Relaxed structures: Sr2Bi2O2S3

In Sr2Bi2O2S3, every Bi atom was replaced by As, Y or In. Each began in the structure of Sr2Bi2O2S3, and the atoms and the lattice relaxed within its symmetry.

Sr2Bi2O2S3 (C2/m), relaxed in PBEsol (VASP):
{"group": "C2/m", "cell": {"a": 13.044, "b": 3.955, "c": 9.387, "beta": 124.38}, "sites": [["Bi", "4i", 0.1908, 0.5, 0.1303], ["O", "4i", 0.1871, 0.5, 0.3496], ["S", "2a", 0, 0, 0], ["S", "4i", 0.1287, 0.5, 0.7181], ["Sr", "4i", 0.0983, 0, 0.3909]]}

Sr2As2O2S3 (C2/m), unstable to distortion according to a learned potential, relaxed in PBEsol (VASP):
{"group": "C2/m", "cell": {"a": 12.773, "b": 3.75, "c": 9.212, "beta": 126.33}, "sites": [["As", "4i", 0.1843, 0.5, 0.1472], ["O", "4i", 0.1849, 0.5, 0.3401], ["S", "2a", 0, 0, 0], ["S", "4i", 0.1448, 0.5, 0.7185], ["Sr", "4i", 0.0842, 0, 0.383]]}

Sr2Y2O2S3 (C2/m), relaxed in PBEsol (VASP):
{"group": "C2/m", "cell": {"a": 12.829, "b": 3.93, "c": 9.69, "beta": 126.64}, "sites": [["O", "4i", 0.2005, 0.5, 0.3451], ["S", "2a", 0, 0, 0], ["S", "4i", 0.1325, 0.5, 0.7826], ["Sr", "4i", 0.0975, 0, 0.3682], ["Y", "4i", 0.1911, 0.5, 0.1257]]}

Sr2In2O2S3 (C2/m), relaxed in PBEsol (VASP):
{"group": "C2/m", "cell": {"a": 12.546, "b": 3.874, "c": 9.352, "beta": 124.86}, "sites": [["In", "4i", 0.1854, 0.5, 0.1104], ["O", "4i", 0.2024, 0.5, 0.3437], ["S", "2a", 0, 0, 0], ["S", "4i", 0.1419, 0.5, 0.801], ["Sr", "4i", 0.0997, 0, 0.3693]]}

Sr2Y2O2S3 (C2/m), held on the lattice of Sr2Bi2O2S3, relaxed in r2SCAN (VASP):
{"group": "C2/m", "cell": {"a": 13.151, "b": 3.984, "c": 9.524, "beta": 124.25}, "sites": [["O", "4i", 0.1943, 0.5, 0.3455], ["S", "2a", 0, 0, 0], ["S", "4i", 0.1391, 0.5, 0.7782], ["Sr", "4i", 0.1008, 0, 0.3811], ["Y", "4i", 0.1866, 0.5, 0.1231]]}

Sr2Y2O2S3 (C2/m), held on the lattice of Sr2Bi2O2S3, relaxed in PBEsol (VASP):
{"group": "C2/m", "cell": {"a": 13.044, "b": 3.955, "c": 9.388, "beta": 124.38}, "sites": [["O", "4i", 0.1932, 0.5, 0.3458], ["S", "2a", 0, 0, 0], ["S", "4i", 0.1391, 0.5, 0.7767], ["Sr", "4i", 0.1003, 0, 0.3815], ["Y", "4i", 0.186, 0.5, 0.1215]]}
